Relaxed point defects in C3OF2 (P21/c)

Each is one defect in a periodic cell, named by the atoms that it adds and removes. Nearby atoms may have rearranged, and its site needn't be the most stable one. Unless it was free, the lattice is the bulk crystal's, which may come from another functional.

One interstitial H atom (C48F32HO16, charge +1), relaxed in HSE06:
97
Lattice="0 10.3212 0 -3.8427 5.1606 -8.1006 -13.0823 0 0.1933" pbc="T T T"
C -4.983 6.037 -7.989
C -11.563 11.233 -7.97
C -4.978 11.194 -7.993
C -11.361 6 -7.826
F -5.983 6.882 -7.805
F -5.975 12.041 -7.816
F -12.545 12.103 -7.84
F -12.262 6.911 -7.54
C -9.053 5.142 -7.332
C -15.705 5.419 -7.201
C -3.756 6.34 -7.235
C -15.712 10.549 -7.173
C -9.251 10.557 -7.233
C -10.359 11.525 -7.18
C -3.758 11.48 -7.223
C -10.106 6.081 -7.137
F -7.949 5.363 -6.642
F -14.607 5.731 -6.543
O -3.684 7.326 -6.529
F -14.628 10.836 -6.483
F -8.198 10.828 -6.495
O -3.68 12.462 -6.511
O -10.261 12.561 -6.548
O -9.93 7.074 -6.345
H -9.027 7.101 -5.956
O -5.497 9.828 -5.564
O -5.347 4.647 -5.5
O -11.857 4.791 -5.489
F -7.566 8.083 -5.461
O -11.902 9.921 -5.483
F -7.463 13.299 -5.406
F -14.005 13.489 -5.396
F -14.055 8.306 -5.335
C -5.373 8.83 -4.886
C -5.266 3.652 -4.809
C -11.811 3.803 -4.776
C -6.453 7.842 -4.76
C -11.863 8.962 -4.737
C -6.392 13.032 -4.686
C -12.949 13.204 -4.665
C -12.99 8.029 -4.614
F -3.188 9.458 -4.258
F -3.064 4.223 -4.175
F -9.606 4.352 -4.149
C -4.149 8.571 -4.104
F -9.657 9.533 -4.089
C -4.056 3.374 -4.015
C -10.611 3.508 -3.982
C -6.352 6.794 -3.953
C -10.662 8.687 -3.929
C -6.329 11.996 -3.853
C -12.895 12.149 -3.851
F -7.335 5.932 -3.783
C -12.915 6.959 -3.821
F -13.897 6.092 -3.694
F -7.328 11.151 -3.676
F -13.895 11.305 -3.704
C -4.033 7.514 -3.299
C -3.996 2.335 -3.182
C -10.556 2.46 -3.163
C -5.13 6.549 -3.159
C -10.588 7.625 -3.129
C -5.126 11.73 -3.052
C -11.691 11.849 -3.056
C -11.705 6.669 -3.033
F -2.95 7.273 -2.591
F -2.939 2.073 -2.443
F -9.495 2.171 -2.441
O -5.052 5.586 -2.425
O -11.613 5.66 -2.365
F -9.511 7.343 -2.425
O -11.621 10.847 -2.374
O -5.069 10.76 -2.316
O -6.838 8.214 -1.578
O -6.76 3.015 -1.376
F -8.849 4.724 -1.39
F -2.306 4.693 -1.389
F -2.324 9.828 -1.351
O -13.258 3.052 -1.345
O -13.263 8.214 -1.335
F -8.817 10.027 -1.275
C -6.658 9.154 -0.844
C -6.679 4.043 -0.731
C -7.791 5.005 -0.665
C -1.22 4.978 -0.7
C -1.23 10.133 -0.682
C -13.176 4.042 -0.644
C -13.181 9.206 -0.639
C -7.709 10.172 -0.611
F -4.468 8.403 -0.34
F -10.958 3.48 -0.051
F -4.492 3.46 -0.052
F -10.949 8.675 -0.079
C -5.379 9.293 -0.093
C -11.953 4.33 0.123
C -5.477 4.336 0.065
C -11.952 9.512 0.109

One interstitial H atom (C48F32HO16, atomic moments summing to 0.7 μB), loosely relaxed in HSE06:
97
Lattice="0 10.3212 0 -3.8427 5.1606 -8.1006 -13.0823 0 0.1933" pbc="T T T"
C -4.974 6.07 -8.003
C -11.584 11.177 -7.954
C -4.97 11.193 -8.009
C -11.347 5.964 -7.876
F -5.949 6.945 -7.839
F -12.602 12 -7.805
F -5.961 12.046 -7.845
F -12.316 6.851 -7.672
C -9.093 5.226 -7.371
C -9.24 10.595 -7.274
C -15.719 5.392 -7.171
C -10.128 6.155 -7.207
C -3.753 6.338 -7.229
C -10.389 11.504 -7.16
C -3.762 11.469 -7.217
C -15.727 10.523 -7.138
F -7.957 5.469 -6.712
F -14.63 5.672 -6.487
O -3.666 7.324 -6.523
F -8.181 10.895 -6.549
O -10.349 12.491 -6.452
O -3.684 12.458 -6.515
O -9.978 7.215 -6.421
F -14.659 10.793 -6.417
H -9.072 7.247 -6.077
O -5.42 9.86 -5.582
O -5.352 4.735 -5.522
F -7.528 8.189 -5.461
O -11.902 9.866 -5.473
O -11.922 4.797 -5.367
F -14.021 13.432 -5.356
F -7.474 13.398 -5.41
F -14.041 8.244 -5.345
C -5.333 8.879 -4.871
C -5.275 3.74 -4.827
C -11.839 3.775 -4.718
C -6.439 7.927 -4.739
C -11.851 8.9 -4.738
C -6.394 13.116 -4.709
C -12.98 7.97 -4.616
C -12.955 13.142 -4.64
F -3.132 9.456 -4.253
F -3.073 4.315 -4.201
F -9.63 4.321 -4.088
C -4.124 8.605 -4.078
F -9.65 9.47 -4.092
C -4.063 3.457 -4.043
C -10.625 3.467 -3.943
C -6.366 6.886 -3.919
C -10.655 8.627 -3.927
C -6.314 12.054 -3.91
F -7.359 6.034 -3.762
C -12.919 6.921 -3.798
F -7.305 11.199 -3.753
C -12.888 12.076 -3.845
F -13.884 11.222 -3.703
F -13.916 6.075 -3.644
C -4.041 7.563 -3.251
C -10.554 2.396 -3.155
C -3.986 2.402 -3.236
C -5.151 6.61 -3.127
C -10.59 7.576 -3.113
C -11.684 11.782 -3.054
C -5.096 11.764 -3.135
C -11.715 6.634 -3.004
F -2.914 2.128 -2.521
O -5.057 5.607 -2.45
F -2.965 7.303 -2.54
O -5.004 10.755 -2.467
F -9.486 2.094 -2.449
F -9.524 7.292 -2.397
O -11.62 10.784 -2.363
O -11.638 5.641 -2.309
O -6.791 8.067 -1.5
O -6.684 3.034 -1.444
F -8.853 4.636 -1.359
F -2.273 4.712 -1.441
F -2.319 9.892 -1.388
O -13.244 3.046 -1.346
O -13.295 8.226 -1.332
F -8.823 9.871 -1.225
C -6.643 4.036 -0.758
C -6.64 9.07 -0.78
C -1.203 4.983 -0.724
C -1.234 10.168 -0.697
C -13.168 4.036 -0.646
C -7.787 4.946 -0.646
C -13.203 9.217 -0.634
C -7.679 10.05 -0.589
F -4.44 8.419 -0.223
F -4.424 3.542 -0.114
C -5.413 9.3 -0.062
F -10.97 3.455 -0.011
C -5.443 4.373 0.025
F -10.998 8.626 -0.039
C -11.959 4.312 0.149
C -11.977 9.491 0.133

One interstitial H atom (C48F32HO16, charge -1), loosely relaxed in HSE06:
97
Lattice="0 10.3212 0 -3.8427 5.1606 -8.1006 -13.0823 0 0.1933" pbc="T T T"
F -6.091 6.837 -7.977
C -4.949 11.017 -8.03
F -6.024 11.812 -8.007
C -11.47 6.007 -7.938
C -11.436 11.235 -7.947
F -12.452 6.869 -7.786
F -12.36 12.165 -7.839
C -3.843 6.43 -7.375
C -15.78 5.534 -7.302
C -9.162 5.315 -7.225
C -9.157 10.468 -7.206
C -3.825 11.406 -7.238
C -10.274 6.269 -7.122
F -14.548 11.129 -7.087
C -10.242 11.452 -7.115
C -15.739 10.429 -6.983
F -14.696 5.852 -6.608
O -3.828 7.412 -6.636
O -3.772 12.457 -6.614
F -8.106 5.572 -6.484
F -8.094 10.702 -6.466
O -10.199 7.256 -6.418
O -10.149 12.438 -6.411
H -15.769 10.005 -5.971
O -5.331 4.7 -5.564
O -11.876 4.745 -5.498
O -11.857 9.908 -5.471
F -7.452 13.363 -5.483
F -7.455 8.145 -5.429
O -5.365 9.843 -5.399
F -14.015 13.442 -5.432
F -14.012 8.314 -5.288
C -5.247 3.687 -4.901
C -11.84 3.767 -4.77
C -5.279 8.806 -4.774
C -6.379 13.079 -4.774
C -6.39 7.845 -4.715
C -11.8 8.939 -4.737
C -12.973 13.169 -4.67
C -12.929 8.017 -4.596
F -3.036 4.231 -4.274
C -4.035 3.385 -4.123
F -9.63 4.3 -4.118
F -3.085 9.356 -4.084
F -9.586 9.489 -4.126
C -10.657 3.482 -3.95
C -4.076 8.49 -3.988
C -6.334 6.771 -3.932
C -10.593 8.651 -3.95
C -6.331 12.052 -3.931
F -7.337 5.924 -3.793
C -12.857 6.949 -3.806
F -13.925 11.258 -3.754
C -12.934 12.125 -3.843
F -13.85 6.094 -3.663
F -7.353 11.241 -3.733
C -3.978 2.341 -3.298
C -4.006 7.404 -3.223
C -10.628 2.456 -3.104
C -5.135 6.472 -3.138
C -10.527 7.599 -3.138
C -5.123 11.757 -3.148
C -11.639 6.644 -3.036
C -11.742 11.82 -3.034
F -2.913 2.053 -2.583
F -2.948 7.097 -2.508
F -9.573 2.175 -2.365
O -5.08 5.476 -2.443
O -11.542 5.617 -2.399
F -9.445 7.315 -2.44
O -11.627 10.765 -2.444
O -5.072 10.789 -2.414
O -6.644 8.203 -1.493
O -6.718 3.031 -1.425
F -2.136 4.442 -1.422
F -8.76 4.778 -1.391
F -2.36 9.739 -1.404
F -8.744 9.887 -1.425
O -13.138 2.719 -1.255
O -13.229 8.169 -1.347
C -6.58 9.181 -0.773
C -6.621 4.023 -0.729
C -1.079 4.741 -0.686
C -13.203 9.187 -0.662
C -7.693 10.133 -0.672
C -1.259 10.076 -0.737
C -13.035 3.8 -0.591
C -7.704 5.012 -0.642
F -4.44 3.385 -0.087
F -4.414 8.557 -0.088
C -1.196 0.886 -0.024
F -10.958 8.762 -0.047
F -10.86 3.379 0.115
C -5.409 4.265 0.071
C -5.39 9.431 0.054
C -11.998 9.572 0.075
C -11.947 4.158 0.153
